Relaxed point defects in Ge2CdLi4TeSe6 (Cc)

Each is one defect in a periodic cell, named by the atoms that it adds and removes. Nearby atoms may have rearranged, and its site needn't be the most stable one. Unless it was free, the lattice is the bulk crystal's, which may come from another functional.

Cd in place of one Te atom (Cd5Ge8Li16Se24Te3, charge +3, atomic moments summing to 0.6 μB), loosely relaxed in r2SCAN:
56
Lattice="-9.1466 3.5897 -0.0128 0.6068 0 -10.7825 -9.1466 -10.7691 -0.0128" pbc="T T T"
Se -5.178 1.179 -10.44
Ge -4.637 -1.13 -10.196
Se -5.498 -6.582 -10.133
Se -10.316 -8.272 -9.898
Ge -13.698 -5.102 -9.858
Se -10.515 -1.194 -9.779
Li -9.733 -5.765 -9.302
Li -9.968 1.27 -9.252
Te -6.647 -2.376 -9.06
Cd -14.928 -7.594 -8.55
Se -3.064 -1.328 -8.4
Se -11.941 -5.137 -8.275
Li -6.062 -5.138 -8.123
Cd -11.148 -9.77 -7.86
Cd -11.367 -2.608 -7.65
Li -5.246 0.278 -7.639
Se -7.908 1.626 -7.594
Se -8.289 -5.882 -7.247
Li -7.743 -0.933 -6.745
Se -13.149 -8.301 -6.596
Se -4.183 -4.75 -6.52
Li -7.41 -8.011 -6.402
Li -3.641 -2.304 -6.077
Se -9.311 -9.592 -6.009
Li -12.663 -5.762 -5.952
Se -9.471 -2.492 -5.787
Ge -8.744 2.538 -5.555
Ge -8.916 -4.731 -5.331
Se -5.611 -0.896 -5.234
Se -14.597 -4.547 -4.94
Se -10.572 1.234 -4.789
Ge -4.933 1.264 -4.686
Ge -4.914 -5.893 -4.59
Se -10.759 -5.834 -4.35
Li -10.368 -8.325 -4.068
Li -10.293 -1.194 -3.767
Te -6.897 2.641 -3.687
Te -6.979 -4.65 -3.553
Li -6.495 -1.906 -2.965
Se -3.252 1.344 -3.041
Li -15.412 -5.479 -2.777
Se -12.512 -1.994 -2.822
Cd -2.541 -1.199 -2.626
Cd -11.696 -4.441 -2.278
Se -8.618 -8.342 -2.152
Se -8.614 -0.986 -1.893
Se -4.577 -2.374 -1.281
Li -7.708 1.246 -1.324
Li -7.817 -6.11 -1.204
Se -13.621 -6.047 -1.131
Li -12.972 -8.441 -0.769
Se -9.803 2.575 -0.618
Ge -9.662 -9.514 -0.549
Se -9.685 -4.469 -0.544
Li -13.299 -1.408 -0.444
Ge -9.246 -2.217 -0.03

Cd in place of one Te atom (Cd5Ge8Li16Se24Te3, charge +1, atomic moments summing to 0.6 μB), relaxed in r2SCAN:
56
Lattice="-9.1466 3.5897 -0.0128 0.6068 0 -10.7825 -9.1466 -10.7691 -0.0128" pbc="T T T"
Ge -8.488 -9.703 -10.792
Se -5.226 1.196 -10.438
Se -5.387 -6.494 -10.202
Ge -4.634 -1.085 -10.198
Se -10.279 -8.375 -9.918
Ge -13.805 -5.12 -9.856
Se -10.483 -1.229 -9.838
Li -9.834 -5.93 -9.254
Li -10.036 1.268 -9.289
Te -6.633 -2.365 -9.056
Cd -15.609 -7.158 -9.012
Se -3.07 -1.233 -8.4
Se -11.999 -5.121 -8.29
Li -6.018 -5.158 -8.166
Cd -11.27 -9.562 -7.813
Li -5.393 0.54 -7.77
Cd -11.364 -2.639 -7.72
Se -8.013 1.661 -7.602
Se -8.236 -5.866 -7.266
Li -7.747 -0.905 -6.775
Se -13.367 -8.23 -6.697
Se -4.153 -4.744 -6.534
Li -7.473 -7.996 -6.302
Li -3.652 -2.251 -6.121
Li -12.632 -5.837 -5.978
Se -9.384 -9.559 -5.936
Se -9.469 -2.496 -5.823
Ge -8.783 2.57 -5.537
Ge -8.881 -4.733 -5.344
Se -5.622 -0.849 -5.29
Se -14.563 -4.562 -4.975
Ge -4.926 1.322 -4.752
Se -10.62 1.29 -4.742
Ge -4.877 -5.914 -4.61
Se -10.696 -5.88 -4.349
Li -10.217 -8.357 -3.81
Li -10.286 -1.157 -3.813
Te -6.919 2.616 -3.676
Te -6.936 -4.665 -3.56
Se -12.427 -9.358 -3.077
Li -6.385 -1.923 -3.018
Se -12.454 -2.046 -2.856
Li -15.363 -5.484 -2.773
Cd -2.464 -1.061 -2.52
Cd -11.664 -4.514 -2.244
Se -8.557 -1.15 -1.96
Se -8.488 -8.522 -1.939
Se -4.545 -2.35 -1.269
Li -7.791 1.134 -1.316
Li -7.793 -6.226 -1.197
Se -13.582 -6.053 -1.117
Li -12.92 -8.472 -0.716
Se -9.808 2.45 -0.585
Se -9.665 -4.567 -0.481
Li -13.267 -1.434 -0.506
Ge -9.216 -2.302 -0.052

Cd in place of one Ge atom (Cd5Ge7Li16Se24Te4, charge -2), loosely relaxed in r2SCAN:
56
Lattice="-9.1466 3.5897 -0.0128 0.6068 0 -10.7825 -9.1466 -10.7691 -0.0128" pbc="T T T"
Se -5.289 -6.192 -10.416
Se -5.171 1.047 -10.363
Ge -13.747 -4.785 -10.075
Ge -4.572 -1.182 -9.96
Se -10.402 -8.438 -9.879
Se -10.643 -1.11 -9.806
Li -9.924 -5.955 -9.292
Li -9.926 1.165 -9.23
Te -15.785 -6.093 -9.018
Te -6.501 -2.444 -8.879
Se -12.12 -5.061 -8.369
Se -2.841 -1.358 -8.334
Li -6.013 -5.102 -8.231
Li -6.033 1.979 -8.22
Cd -11.297 -2.563 -7.82
Cd -11.279 -9.708 -7.703
Se -8.222 -5.987 -7.335
Se -8.224 1.182 -7.289
Se -13.317 -8.361 -6.569
Li -7.408 -8.24 -6.649
Li -7.401 -1.116 -6.61
Se -4.166 -4.854 -6.522
Li -3.589 -2.35 -6.153
Li -12.749 -5.89 -6.057
Se -9.339 -9.712 -5.862
Se -9.399 -2.589 -5.916
Ge -8.867 -4.825 -5.427
Ge -8.869 2.368 -5.405
Se -14.657 -4.639 -5.017
Se -5.416 -1.036 -5.033
Ge -4.873 1.178 -4.654
Ge -4.887 -6.014 -4.608
Se -10.735 -5.951 -4.5
Se -10.776 1.317 -4.503
Li -10.241 -8.391 -3.864
Li -10.257 -1.188 -3.913
Te -6.945 -4.709 -3.596
Te -6.904 2.5 -3.631
Se -12.394 -9.317 -2.948
Li -15.464 -5.61 -2.871
Se -12.416 -2.185 -2.909
Li -6.381 -1.905 -2.864
Se -8.508 -0.99 -2.26
Cd -2.483 -1.031 -2.271
Cd -11.513 -4.634 -2.246
Se -8.532 -8.51 -1.983
Li -7.819 -6.213 -1.291
Li -7.668 1.03 -1.279
Se -13.663 -5.995 -1.197
Se -4.537 -2.326 -1.168
Li -13.056 -8.436 -0.644
Li -13.119 -1.21 -0.603
Se -9.664 -4.852 -0.505
Se -9.652 2.499 -0.485
Cd -9.155 -2.288 -0.133
Ge -9.175 -9.6 -0.035

Cd in place of one Ge atom (Cd5Ge7Li16Se24Te4, charge -1, atomic moments summing to 0.6 μB), loosely relaxed in r2SCAN:
56
Lattice="-9.1466 3.5897 -0.0128 0.6068 0 -10.7825 -9.1466 -10.7691 -0.0128" pbc="T T T"
Se -5.285 -6.185 -10.395
Se -5.163 1.023 -10.351
Ge -13.756 -4.79 -10.071
Ge -4.558 -1.202 -9.952
Se -10.408 -8.474 -9.875
Se -10.628 -1.156 -9.843
Li -9.937 -5.997 -9.265
Li -9.859 1.165 -9.259
Te -15.782 -6.097 -9.017
Te -6.503 -2.457 -8.868
Se -12.123 -5.067 -8.369
Se -2.817 -1.424 -8.341
Li -6.023 -5.128 -8.211
Li -6.027 1.973 -8.209
Cd -11.316 -2.593 -7.803
Cd -11.265 -9.755 -7.701
Se -8.234 -5.984 -7.33
Se -8.222 1.177 -7.287
Li -7.414 -8.241 -6.657
Se -13.295 -8.381 -6.582
Li -7.406 -1.102 -6.585
Se -4.16 -4.832 -6.536
Li -12.751 -5.9 -6.053
Li -3.582 -2.336 -6.127
Se -9.338 -9.715 -5.862
Se -9.402 -2.579 -5.926
Ge -8.88 -4.82 -5.427
Ge -8.868 2.371 -5.405
Se -14.663 -4.623 -5.02
Se -5.43 -1.025 -5.013
Ge -4.861 1.192 -4.655
Ge -4.889 -6.002 -4.627
Se -10.738 -5.944 -4.485
Se -10.77 1.321 -4.488
Li -10.311 -1.181 -3.965
Li -10.237 -8.396 -3.865
Te -6.949 -4.679 -3.608
Te -6.894 2.518 -3.642
Se -12.395 -9.301 -2.943
Li -15.483 -5.577 -2.868
Se -12.426 -2.17 -2.923
Li -6.333 -1.892 -2.842
Cd -11.585 -4.63 -2.281
Se -8.55 -0.998 -2.262
Cd -2.487 -1.004 -2.274
Se -8.545 -8.448 -1.957
Li -7.799 -6.155 -1.269
Li -7.61 1.057 -1.305
Se -13.683 -5.996 -1.198
Se -4.52 -2.344 -1.156
Li -13.061 -8.439 -0.639
Li -13.15 -1.235 -0.633
Se -9.745 -4.817 -0.487
Se -9.63 2.498 -0.519
Cd -9.074 -2.306 -0.132
Ge -9.161 -9.598 -0.035

Ge in place of one Se atom (Cd4Ge9Li16Se23Te4, charge -2), loosely relaxed in r2SCAN:
56
Lattice="-9.1466 3.5897 -0.0128 0.6068 0 -10.7825 -9.1466 -10.7691 -0.0128" pbc="T T T"
Ge -8.531 -2.305 -10.709
Se -5.355 -6.08 -10.572
Li -10.74 -6.025 -10.276
Se -5.17 1.099 -10.315
Se -10.487 -8.538 -10.198
Ge -4.544 -1.106 -9.946
Se -10.474 -1.319 -9.775
Ge -13.616 -4.57 -9.725
Te -15.787 -6.177 -9.207
Li -9.909 1.195 -9.181
Te -6.635 -2.36 -8.862
Li -6.235 -5.202 -8.451
Se -2.878 -1.296 -8.264
Li -6.203 1.99 -8.176
Se -11.126 -5.394 -7.935
Cd -11.3 -9.49 -7.825
Cd -11.146 -2.758 -7.572
Ge -8.836 -6.225 -7.423
Se -8.356 1.247 -7.237
Li -7.024 -8.674 -6.759
Se -4.241 -5.005 -6.712
Se -13.43 -8.381 -6.588
Li -7.512 -0.943 -6.486
Se -9.373 -8.387 -6.329
Li -3.577 -2.477 -6.044
Li -12.448 -6.071 -5.869
Se -9.3 -2.568 -5.679
Ge -9.09 2.67 -5.402
Ge -8.96 -4.911 -5.301
Se -14.461 -4.714 -4.977
Se -5.483 -1.115 -5.02
Ge -4.878 -6.036 -4.669
Ge -4.902 1.124 -4.652
Se -10.783 1.104 -4.448
Se -10.75 -5.834 -4.033
Li -10.196 -8.28 -3.935
Li -10.175 -1.204 -3.751
Te -6.915 -4.814 -3.58
Te -6.869 2.411 -3.591
Se -12.286 -9.435 -3.082
Se -12.439 -1.957 -2.965
Li -15.265 -5.756 -2.775
Li -6.361 -2.069 -2.829
Cd -2.478 -1.147 -2.372
Cd -11.661 -4.302 -2.152
Se -8.452 -8.622 -2.107
Se -8.495 -1.136 -1.825
Li -7.838 -6.299 -1.365
Li -7.646 1.136 -1.231
Se -4.534 -2.339 -1.076
Se -13.47 -5.84 -0.99
Li -13.174 -8.44 -0.938
Li -13.157 -1.218 -0.6
Se -9.555 -4.545 -0.5
Se -9.706 2.41 -0.519
Ge -9.169 -9.679 -0.156

Ge in place of one Se atom (Cd4Ge9Li16Se23Te4, charge -1, atomic moments summing to 0.6 μB), loosely relaxed in r2SCAN:
56
Lattice="-9.1466 3.5897 -0.0128 0.6068 0 -10.7825 -9.1466 -10.7691 -0.0128" pbc="T T T"
Ge -8.554 -2.288 -10.739
Se -5.381 -6.051 -10.593
Se -5.17 1.116 -10.365
Li -10.694 -5.994 -10.256
Se -10.438 -8.51 -10.127
Ge -4.568 -1.096 -9.991
Se -10.51 -1.363 -9.772
Ge -13.59 -4.502 -9.728
Te -15.735 -6.15 -9.193
Li -10.003 1.162 -9.222
Te -6.654 -2.328 -8.901
Li -6.185 -5.194 -8.446
Se -2.926 -1.302 -8.287
Li -6.133 2.026 -8.233
Se -11.116 -5.546 -7.885
Cd -11.328 -9.536 -7.821
Cd -11.176 -2.881 -7.61
Ge -8.873 -6.456 -7.364
Se -8.32 1.278 -7.303
Li -16.151 -5.17 -6.714
Se -4.211 -5.017 -6.73
Se -13.419 -8.359 -6.588
Li -7.51 -0.98 -6.523
Se -9.382 -8.746 -6.172
Li -3.627 -2.468 -6.1
Li -12.477 -6.054 -5.807
Se -9.286 -2.634 -5.764
Ge -8.945 2.531 -5.412
Ge -8.941 -4.977 -5.307
Se -5.513 -1.092 -5.013
Se -14.464 -4.685 -4.936
Ge -4.865 -6.006 -4.676
Ge -4.912 1.137 -4.683
Se -10.778 1.258 -4.477
Se -10.743 -5.838 -4.02
Li -10.261 -8.271 -3.85
Li -10.14 -1.202 -3.847
Te -6.904 -4.792 -3.597
Te -6.887 2.487 -3.611
Se -12.379 -9.377 -3.036
Se -12.406 -1.892 -2.999
Li -6.391 -2.05 -2.822
Li -15.252 -5.627 -2.71
Cd -2.494 -1.049 -2.303
Cd -11.645 -4.247 -2.171
Se -8.476 -8.631 -2.097
Se -8.532 -1.102 -1.857
Li -7.844 -6.294 -1.399
Li -7.684 1.146 -1.225
Se -4.534 -2.334 -1.108
Se -13.437 -5.78 -0.98
Li -13.126 -8.359 -0.844
Li -13.161 -1.217 -0.622
Se -9.541 -4.528 -0.524
Se -9.712 2.432 -0.487
Ge -9.142 -9.662 -0.118

Ge in place of one Se atom (Cd4Ge9Li16Se23Te4, charge -3, atomic moments summing to 0.6 μB), loosely relaxed in r2SCAN:
56
Lattice="-9.1466 3.5897 -0.0128 0.6068 0 -10.7825 -9.1466 -10.7691 -0.0128" pbc="T T T"
Se -5.435 -6.144 -10.652
Ge -8.551 -2.231 -10.674
Li -10.696 -6.01 -10.263
Se -5.166 1.079 -10.322
Se -10.474 -8.531 -10.206
Ge -4.515 -1.121 -9.889
Se -10.678 -1.254 -9.761
Ge -13.62 -4.548 -9.73
Te -15.78 -6.172 -9.215
Li -9.918 1.138 -9.167
Te -6.442 -2.441 -8.76
Li -6.187 -5.225 -8.5
Se -2.783 -1.23 -8.247
Li -6.178 1.983 -8.199
Se -11.104 -5.386 -7.91
Cd -11.253 -9.448 -7.802
Cd -11.158 -2.727 -7.613
Ge -8.805 -6.154 -7.438
Se -8.309 1.188 -7.238
Li -16.194 -5.338 -6.661
Se -4.262 -5.022 -6.699
Se -13.425 -8.365 -6.577
Li -7.444 -1.015 -6.52
Se -9.348 -8.291 -6.324
Li -3.599 -2.476 -6.128
Li -12.47 -6.037 -5.865
Se -9.318 -2.534 -5.694
Ge -9.081 2.658 -5.46
Ge -8.965 -4.87 -5.306
Se -14.481 -4.73 -4.953
Se -5.448 -1.102 -4.994
Ge -4.902 -6.038 -4.655
Ge -4.889 1.137 -4.631
Se -10.794 1.123 -4.508
Se -10.771 -5.782 -4.043
Li -10.203 -8.22 -3.936
Li -10.207 -1.18 -3.762
Te -6.945 -4.801 -3.554
Te -6.873 2.42 -3.608
Se -12.26 -9.421 -3.072
Se -12.465 -1.958 -2.942
Li -15.239 -5.755 -2.751
Li -6.387 -2.041 -2.814
Cd -2.478 -1.156 -2.39
Se -8.462 -8.687 -2.126
Cd -11.622 -4.272 -2.087
Se -8.521 -1.12 -1.928
Li -7.944 -6.331 -1.419
Li -7.641 1.083 -1.261
Se -4.534 -2.304 -1.077
Se -13.462 -5.855 -0.97
Li -13.165 -8.444 -0.917
Li -4.097 -4.787 -0.57
Se -9.551 -4.568 -0.489
Se -9.705 2.373 -0.524
Ge -9.18 -9.717 -0.153

Ge in place of one Te atom (Cd4Ge9Li16Se24Te3, charge -2), loosely relaxed in r2SCAN:
56
Lattice="-9.1466 3.5897 -0.0128 0.6068 0 -10.7825 -9.1466 -10.7691 -0.0128" pbc="T T T"
Ge -8.433 -9.594 -10.776
Ge -8.478 -2.317 -10.774
Se -5.204 -6.175 -10.401
Ge -4.554 -0.888 -10.31
Ge -13.854 -4.874 -10.109
Se -5.596 2.396 -10.1
Se -10.381 -8.447 -9.871
Se -10.405 -1.253 -9.889
Li -9.892 -5.98 -9.315
Li -9.992 1.254 -9.254
Ge -15.663 -6.308 -9.18
Te -6.551 -2.359 -9.046
Se -12.073 -5.085 -8.449
Se -3.02 -1.459 -8.394
Li -6.063 -5.092 -8.315
Cd -11.299 -2.668 -7.805
Cd -2.136 0.915 -7.786
Li -6.108 1.995 -7.804
Se -8.182 -6.125 -7.368
Se -8.328 1.122 -7.272
Li -7.361 -8.494 -6.74
Li -7.425 -1.141 -6.662
Se -4.151 -4.824 -6.643
Se -13.243 -8.449 -6.449
Li -12.677 -5.931 -6.146
Li -3.582 -2.318 -6.1
Se -9.356 -2.662 -5.921
Se -9.413 -9.779 -5.848
Ge -8.827 -4.929 -5.479
Ge -8.927 2.319 -5.376
Se -14.585 -4.663 -5.086
Se -5.512 -1.063 -4.999
Ge -13.979 -2.441 -4.743
Ge -4.9 1.144 -4.556
Se -10.697 -5.982 -4.49
Se -10.768 1.181 -4.449
Li -10.353 -8.492 -3.8
Li -10.085 -1.238 -3.845
Te -6.9 -4.773 -3.668
Te -6.979 2.438 -3.579
Se -12.338 -2.116 -3.047
Li -15.523 -5.566 -2.897
Li -6.308 -2.066 -2.823
Se -3.371 1.362 -2.758
Cd -11.508 -4.533 -2.366
Cd -2.582 -1.144 -2.274
Se -8.602 -8.402 -1.998
Se -8.427 -1.072 -1.863
Li -7.699 -6.187 -1.266
Se -13.559 -5.813 -1.349
Se -4.491 -2.591 -1.216
Li -7.734 1.265 -0.982
Li -13.043 -1.377 -0.689
Li -13.13 -8.159 -0.529
Se -9.576 -4.576 -0.536
Se -9.794 2.556 -0.513

Ge in place of one Te atom (Cd4Ge9Li16Se24Te3, charge -1, atomic moments summing to 0.5 μB), loosely relaxed in r2SCAN:
56
Lattice="-9.1466 3.5897 -0.0128 0.6068 0 -10.7825 -9.1466 -10.7691 -0.0128" pbc="T T T"
Ge -8.479 -2.307 -10.754
Se -5.209 -6.156 -10.36
Ge -4.524 -0.902 -10.304
Se -5.609 2.349 -10.2
Ge -13.735 -4.802 -10.098
Se -10.413 -1.261 -9.865
Se -10.422 -8.428 -9.824
Ge -15.614 -6.347 -9.54
Li -9.89 -5.946 -9.31
Li -10.006 1.221 -9.212
Te -6.54 -2.324 -9.029
Se -12.066 -5.074 -8.399
Se -3.029 -1.488 -8.371
Li -6.071 -5.047 -8.268
Li -6.018 1.608 -7.94
Cd -11.284 -2.634 -7.756
Cd -2.166 0.875 -7.745
Se -8.199 -6.074 -7.363
Se -8.313 1.095 -7.281
Li -7.399 -8.334 -6.593
Se -4.153 -4.824 -6.616
Li -7.444 -1.172 -6.614
Se -13.296 -8.45 -6.512
Li -12.68 -5.962 -6.103
Li -3.579 -2.335 -6.069
Se -9.374 -9.785 -5.901
Se -9.365 -2.657 -5.87
Ge -8.829 -4.918 -5.444
Ge -8.892 2.315 -5.395
Se -14.576 -4.664 -5.053
Se -5.503 -1.056 -4.983
Ge -13.973 -2.434 -4.715
Ge -4.905 1.158 -4.584
Se -10.689 -6.001 -4.464
Se -10.738 1.191 -4.461
Li -10.308 -8.504 -3.852
Li -10.094 -1.225 -3.816
Te -6.896 -4.776 -3.643
Te -6.966 2.467 -3.591
Se -12.34 -2.106 -3.019
Li -15.509 -5.558 -2.871
Se -12.487 -9.374 -2.831
Li -6.323 -2.054 -2.808
Cd -11.454 -4.504 -2.37
Cd -2.639 -1.133 -2.345
Se -8.608 -8.398 -1.96
Se -8.44 -1.076 -1.855
Se -13.523 -5.781 -1.328
Li -7.697 -6.163 -1.243
Se -4.496 -2.589 -1.216
Li -7.826 1.271 -1.077
Li -13.034 -1.357 -0.667
Li -13.094 -8.162 -0.592
Se -9.563 -4.573 -0.51
Se -9.884 2.544 -0.506
Ge -9.208 -9.61 -0.034

Ge in place of one Li atom (Cd4Ge9Li15Se24Te4, charge +3), loosely relaxed in r2SCAN:
56
Lattice="-9.1466 3.5897 -0.0128 0.6068 0 -10.7825 -9.1466 -10.7691 -0.0128" pbc="T T T"
Ge -8.422 -2.307 -10.766
Ge -8.604 -9.468 -10.654
Se -5.335 -6.089 -10.521
Se -5.18 1.029 -10.361
Ge -13.795 -4.84 -10.113
Ge -4.503 -1.163 -10.051
Se -10.389 -1.365 -9.879
Se -10.476 -8.387 -9.818
Li -9.849 1.251 -9.452
Li -9.991 -5.996 -9.15
Te -15.782 -6.034 -8.954
Te -6.546 -2.476 -8.981
Se -12.146 -4.859 -8.436
Se -2.853 -1.525 -8.4
Li -6.147 -5.145 -8.165
Li -6.099 1.865 -8.191
Cd -2.189 0.922 -7.656
Cd -11.272 -2.47 -7.601
Se -8.334 1.107 -7.365
Se -8.291 -6.025 -7.263
Se -13.343 -8.406 -6.647
Li -7.389 -1.065 -6.606
Li -7.435 -8.263 -6.545
Se -4.266 -4.801 -6.499
Li -12.743 -5.964 -6.151
Li -3.524 -2.306 -6.06
Se -9.343 -9.794 -5.908
Se -9.337 -2.569 -5.788
Ge -8.893 2.292 -5.452
Ge -8.998 -4.849 -5.416
Se -14.615 -4.694 -4.994
Se -5.428 -1.043 -5.04
Ge -4.883 1.195 -4.703
Ge -13.957 -2.52 -4.629
Se -10.774 -6.008 -4.447
Se -10.738 1.225 -4.438
Li -10.268 -8.457 -3.99
Li -10.232 -1.195 -3.818
Te -6.964 2.39 -3.653
Te -6.945 -4.703 -3.545
Se -12.426 -9.219 -2.994
Li -15.483 -5.739 -2.912
Se -12.375 -2.184 -2.916
Li -6.259 -1.768 -2.796
Cd -11.694 -4.658 -2.389
Cd -2.511 -0.898 -2.413
Se -8.478 -8.209 -1.88
Se -8.524 -1.194 -1.921
Ge -7.731 -6.021 -1.362
Se -13.66 -6.014 -1.202
Se -4.438 -2.333 -1.202
Li -7.666 1.077 -1.223
Li -13.066 -8.507 -0.661
Li -12.99 -1.141 -0.703
Se -9.582 2.748 -0.694
Se -9.584 -4.737 -0.49

Ge in place of one Li atom (Cd4Ge9Li15Se24Te4, charge +1), relaxed in r2SCAN:
56
Lattice="-9.1466 3.5897 -0.0128 0.6068 0 -10.7825 -9.1466 -10.7691 -0.0128" pbc="T T T"
Ge -8.602 -9.657 -10.681
Se -5.28 -6.197 -10.382
Se -5.214 1.025 -10.401
Ge -13.772 -4.866 -10.059
Ge -4.568 -1.172 -10.034
Se -10.443 -1.28 -9.924
Se -10.448 -8.482 -9.836
Li -9.978 -6.051 -9.205
Li -9.949 1.193 -9.22
Te -15.773 -6.136 -8.966
Te -6.621 -2.472 -9.008
Se -12.139 -5.061 -8.366
Se -2.96 -1.459 -8.321
Li -6.103 -5.164 -8.195
Li -6.018 1.912 -8.193
Cd -11.315 -2.613 -7.8
Cd -2.177 0.974 -7.652
Se -8.277 -6.033 -7.351
Se -8.251 1.175 -7.318
Se -4.129 -4.807 -6.67
Se -13.301 -8.337 -6.589
Li -7.424 -8.265 -6.602
Li -7.431 -1.082 -6.601
Li -12.692 -5.902 -5.972
Se -9.429 -2.54 -5.951
Li -3.594 -2.349 -6.017
Se -9.358 -9.753 -5.868
Ge -8.854 -4.77 -5.495
Ge -8.864 2.345 -5.411
Se -14.646 -4.577 -4.993
Se -5.471 -0.993 -4.999
Ge -4.842 -5.956 -4.728
Ge -4.857 1.225 -4.673
Se -10.606 -5.937 -4.394
Se -10.717 1.24 -4.445
Te -6.764 -4.332 -3.954
Li -10.191 -8.426 -3.86
Li -10.233 -1.228 -3.898
Te -6.926 2.465 -3.613
Se -12.383 -9.284 -2.959
Se -12.411 -2.101 -2.98
Li -15.452 -5.646 -2.872
Li -6.265 -1.706 -2.755
Cd -11.634 -4.55 -2.367
Cd -2.484 -0.977 -2.334
Se -8.558 -1.226 -1.959
Se -8.517 -8.476 -1.83
Ge -7.706 -6.048 -1.496
Se -13.614 -5.983 -1.198
Se -4.483 -2.373 -1.163
Li -7.753 1.055 -1.243
Li -13.058 -8.479 -0.66
Li -13.097 -1.249 -0.69
Se -9.714 2.488 -0.476
Se -9.72 -4.652 -0.423
Ge -9.14 -2.348 -0.021

Ge in place of one Li atom (Cd4Ge9Li15Se24Te4, charge +2, atomic moments summing to 0.7 μB), loosely relaxed in r2SCAN:
56
Lattice="-9.1466 3.5897 -0.0128 0.6068 0 -10.7825 -9.1466 -10.7691 -0.0128" pbc="T T T"
Ge -8.492 -2.327 -10.776
Ge -8.587 -9.525 -10.686
Se -5.251 -6.147 -10.401
Se -5.196 1.03 -10.382
Ge -13.755 -4.851 -10.063
Ge -4.538 -1.168 -10.052
Se -10.41 -1.29 -9.883
Se -10.461 -8.429 -9.837
Li -9.879 1.251 -9.37
Li -9.984 -6.027 -9.162
Te -15.775 -6.071 -8.959
Te -6.579 -2.484 -9.005
Se -12.122 -4.966 -8.369
Se -2.899 -1.502 -8.38
Li -6.117 -5.163 -8.171
Li -6.081 1.901 -8.204
Cd -11.286 -2.532 -7.691
Cd -2.185 0.94 -7.672
Se -8.28 -6.034 -7.309
Se -8.302 1.127 -7.345
Se -13.331 -8.391 -6.631
Li -7.436 -8.269 -6.569
Se -4.199 -4.801 -6.577
Li -7.401 -1.084 -6.618
Li -12.723 -5.957 -6.061
Li -3.543 -2.324 -6.051
Se -9.359 -9.784 -5.895
Se -9.373 -2.551 -5.858
Ge -8.931 -4.817 -5.458
Ge -8.886 2.307 -5.437
Se -14.627 -4.652 -5
Se -5.443 -1.032 -5.034
Ge -13.977 -2.458 -4.687
Ge -4.877 1.198 -4.697
Se -10.704 -5.966 -4.424
Se -10.732 1.226 -4.438
Li -10.237 -8.433 -3.943
Li -10.237 -1.215 -3.842
Te -6.874 -4.576 -3.732
Te -6.949 2.419 -3.642
Se -12.41 -9.251 -2.989
Li -15.48 -5.686 -2.887
Se -12.405 -2.145 -2.946
Li -6.276 -1.791 -2.808
Cd -11.681 -4.606 -2.379
Cd -2.496 -0.931 -2.377
Se -8.497 -8.289 -1.867
Se -8.54 -1.217 -1.934
Ge -7.716 -5.989 -1.348
Se -13.643 -5.997 -1.191
Se -4.462 -2.347 -1.197
Li -7.698 1.057 -1.24
Li -13.066 -8.487 -0.67
Li -13.029 -1.181 -0.687
Se -9.623 2.647 -0.609
Se -9.713 -4.667 -0.428

Ge in place of one Cd atom (Cd3Ge9Li16Se24Te4, charge +2), loosely relaxed in r2SCAN:
56
Lattice="-9.1466 3.5897 -0.0128 0.6068 0 -10.7825 -9.1466 -10.7691 -0.0128" pbc="T T T"
Ge -8.548 -2.474 -10.697
Se -5.195 -6.053 -10.451
Se -5.207 1.029 -10.404
Ge -13.773 -4.665 -10.107
Ge -4.569 -1.165 -10.056
Se -10.44 -8.437 -9.854
Se -10.522 -1.4 -9.629
Li -9.932 -6.011 -9.301
Li -9.925 1.304 -9.226
Te -15.722 -6.034 -9.016
Te -6.598 -2.475 -8.96
Li -6.06 -5.19 -8.292
Se -12.034 -4.815 -8.295
Se -2.974 -1.492 -8.338
Li -6.059 1.967 -8.24
Ge -11.305 -2.63 -7.716
Cd -2.153 0.954 -7.715
Se -8.234 -6.114 -7.424
Se -8.268 1.198 -7.329
Se -3.973 -4.961 -6.729
Li -7.413 -1.015 -6.661
Se -13.327 -8.422 -6.636
Li -7.426 -8.349 -6.617
Se -9.526 -2.66 -6.096
Li -12.695 -6.023 -6.001
Li -3.554 -2.259 -5.989
Se -9.388 -9.755 -5.878
Ge -8.893 -4.975 -5.542
Ge -8.871 2.359 -5.41
Se -14.621 -4.707 -5.006
Se -5.535 -1.044 -4.975
Ge -13.979 -2.52 -4.72
Ge -4.89 1.187 -4.684
Se -10.677 -6.002 -4.434
Se -10.711 1.244 -4.418
Te -6.844 -4.568 -3.907
Li -10.254 -1.208 -3.925
Li -10.192 -8.495 -3.831
Te -6.926 2.461 -3.625
Se -12.422 -9.279 -2.98
Se -12.401 -2.138 -3.016
Li -15.475 -5.634 -2.784
Li -6.45 -1.713 -2.71
Cd -11.578 -4.567 -2.337
Cd -2.466 -0.938 -2.301
Se -8.512 -8.339 -1.924
Se -8.803 -1.115 -1.76
Li -7.662 -6.046 -1.386
Se -4.515 -2.351 -1.203
Li -7.753 1.131 -1.212
Se -13.558 -5.929 -1.117
Li -13.053 -8.473 -0.66
Li -13.053 -1.198 -0.693
Se -9.641 -4.679 -0.499
Se -9.672 2.604 -0.477
Ge -9.161 -9.497 -0.02
